Relaxed surfaces of V3Ta2O12 (Pbcn)

Miller indices refer to the conventional cell with roughly a = 12.9 Å, b = 9.2 Å, c = 9.3 Å. A slab's termination, or an adsorbate's site, needn't be the most stable one. Unless it was free, the lattice is the bulk crystal's, which may come from another functional.

A (100) slab with O added as an adsorbate (49 O, 8 Ta and 12 V atoms, net moment 1.8 μB), relaxed in RPBE with the first 50 atoms held:
69
Lattice="9.3466 0 0 0 9.4034 0 0 0 27.8897" pbc="T T F"
O 1.754 0.186 6.363
O 7.593 4.887 6.363
O 1.562 2.845 7.183
O 7.784 7.547 7.183
O 8.596 0.814 7.467
V 1.081 1.108 7.479
O 0.75 5.515 7.467
V 8.265 5.809 7.479
Ta 2.232 4.455 8.031
Ta 7.115 9.156 8.031
O 5.903 1.282 8.343
O 3.444 5.984 8.343
O 3.95 3.303 8.383
O 5.396 8.005 8.383
O 1.667 0.616 9.046
O 7.679 5.318 9.046
V 4.94 2.351 9.401
V 4.406 7.053 9.401
O 1.715 4.177 9.785
O 7.631 8.879 9.785
O 5.964 3.422 10.316
O 3.382 8.123 10.316
O 3.932 1.446 10.481
O 5.415 6.148 10.481
Ta 2.345 0.281 10.959
Ta 7.002 4.983 10.959
O 8.664 3.943 11.247
O 0.682 8.645 11.247
V 1.045 3.675 11.277
V 8.302 8.376 11.277
O 1.395 1.981 11.469
O 7.951 6.682 11.469
O 1.73 4.619 12.603
O 7.616 9.32 12.603
O 6.404 4.619 12.787
O 2.943 9.32 12.787
O 6.069 1.981 13.92
O 3.278 6.682 13.92
V 5.718 3.675 14.113
O 3.991 3.943 14.143
V 3.628 8.376 14.113
O 5.356 8.645 14.143
Ta 7.018 0.281 14.43
Ta 2.329 4.983 14.43
O 8.605 1.446 14.909
O 0.742 6.148 14.909
O 1.291 3.422 15.074
O 8.056 8.123 15.074
O 6.389 4.177 15.605
O 2.958 8.879 15.605
V 0.289 2.335 16.016
V 9.095 7.061 16.032
O 6.36 0.612 16.266
O 3.048 5.238 16.26
O 1.274 1.3 16.909
O 8.142 5.965 17.047
O 0.717 7.965 17.031
O 8.67 3.295 17.073
Ta 6.952 4.402 17.397
V 5.766 1.05 17.891
V 3.657 5.748 17.86
Ta 2.348 9.183 17.875
O 4.014 0.826 17.969
O 5.501 5.461 17.961
O 3.268 7.432 18.091
O 6.265 2.805 18.178
O 6.468 0.092 18.95
O 2.925 4.87 18.97
O 1.658 0.024 19.447

A (100) slab with CO added as an adsorbate (1 C, 49 O, 8 Ta and 12 V atoms, net moment 3.7 μB), relaxed in RPBE with the first 50 atoms held:
70
Lattice="9.3466 0 0 0 9.4034 0 0 0 27.8897" pbc="T T F"
O 1.754 0.186 6.363
O 7.593 4.887 6.363
O 1.562 2.845 7.183
O 7.784 7.547 7.183
O 8.596 0.814 7.467
V 1.081 1.108 7.479
O 0.75 5.515 7.467
V 8.265 5.809 7.479
Ta 2.232 4.455 8.031
Ta 7.115 9.156 8.031
O 5.903 1.282 8.343
O 3.444 5.984 8.343
O 3.95 3.303 8.383
O 5.396 8.005 8.383
O 1.667 0.616 9.046
O 7.679 5.318 9.046
V 4.94 2.351 9.401
V 4.406 7.053 9.401
O 1.715 4.177 9.785
O 7.631 8.879 9.785
O 5.964 3.422 10.316
O 3.382 8.123 10.316
O 3.932 1.446 10.481
O 5.415 6.148 10.481
Ta 2.345 0.281 10.959
Ta 7.002 4.983 10.959
O 8.664 3.943 11.247
O 0.682 8.645 11.247
V 1.045 3.675 11.277
V 8.302 8.376 11.277
O 1.395 1.981 11.469
O 7.951 6.682 11.469
O 1.73 4.619 12.603
O 7.616 9.32 12.603
O 6.404 4.619 12.787
O 2.943 9.32 12.787
O 6.069 1.981 13.92
O 3.278 6.682 13.92
V 5.718 3.675 14.113
O 3.991 3.943 14.143
V 3.628 8.376 14.113
O 5.356 8.645 14.143
Ta 7.018 0.281 14.43
Ta 2.329 4.983 14.43
O 8.605 1.446 14.909
O 0.742 6.148 14.909
O 1.291 3.422 15.074
O 8.056 8.123 15.074
O 6.389 4.177 15.605
O 2.958 8.879 15.605
V 0.268 2.355 16.006
V 9.085 7.056 16.017
O 6.356 0.614 16.344
O 3.022 5.281 16.34
O 1.268 1.295 17.004
O 8.636 3.299 17.05
O 0.743 7.997 17.028
O 8.123 5.98 17.071
Ta 6.923 4.439 17.357
Ta 2.449 9.154 17.422
O 3.964 0.799 17.931
V 5.787 1.095 17.918
V 3.618 5.77 17.901
O 5.443 5.486 17.95
O 6.25 2.833 18.219
O 3.19 7.511 18.154
O 6.476 0.172 19.03
O 2.917 4.884 19.036
C 1.476 0.033 19.647
O 0.982 0.14 20.663

A (100) slab (48 O, 8 Ta and 12 V atoms, net moment 3.7 μB), relaxed in RPBE with the first 50 atoms held:
68
Lattice="9.3466 0 0 0 9.4034 0 0 0 27.8897" pbc="T T F"
O 1.754 0.186 6.363
O 7.593 4.887 6.363
O 1.562 2.845 7.183
O 7.784 7.547 7.183
O 8.596 0.814 7.467
V 1.081 1.108 7.479
O 0.75 5.515 7.467
V 8.265 5.809 7.479
Ta 2.232 4.455 8.031
Ta 7.115 9.156 8.031
O 5.903 1.282 8.343
O 3.444 5.984 8.343
O 3.95 3.303 8.383
O 5.396 8.005 8.383
O 1.667 0.616 9.046
O 7.679 5.318 9.046
V 4.94 2.351 9.401
V 4.406 7.053 9.401
O 1.715 4.177 9.785
O 7.631 8.879 9.785
O 5.964 3.422 10.316
O 3.382 8.123 10.316
O 3.932 1.446 10.481
O 5.415 6.148 10.481
Ta 2.345 0.281 10.959
Ta 7.002 4.983 10.959
O 8.664 3.943 11.247
O 0.682 8.645 11.247
V 1.045 3.675 11.277
V 8.302 8.376 11.277
O 1.395 1.981 11.469
O 7.951 6.682 11.469
O 1.73 4.619 12.603
O 7.616 9.32 12.603
O 6.404 4.619 12.787
O 2.943 9.32 12.787
O 6.069 1.981 13.92
O 3.278 6.682 13.92
V 5.718 3.675 14.113
O 3.991 3.943 14.143
V 3.628 8.376 14.113
O 5.356 8.645 14.143
Ta 7.018 0.281 14.43
Ta 2.329 4.983 14.43
O 8.605 1.446 14.909
O 0.742 6.148 14.909
O 1.291 3.422 15.074
O 8.056 8.123 15.074
O 6.389 4.177 15.605
O 2.958 8.879 15.605
V 0.265 2.353 16.018
V 9.082 7.054 16.019
O 6.336 0.618 16.344
O 3.008 5.318 16.345
O 8.622 3.305 17.031
O 0.724 8.006 17.034
O 1.231 1.282 17.067
O 8.114 5.983 17.067
Ta 6.896 4.452 17.364
Ta 2.448 9.155 17.362
O 3.926 0.811 17.932
V 5.757 1.102 17.913
O 5.417 5.505 17.935
V 3.585 5.805 17.914
O 6.233 2.841 18.211
O 3.117 7.545 18.208
O 6.437 0.176 19.023
O 2.899 4.888 19.027
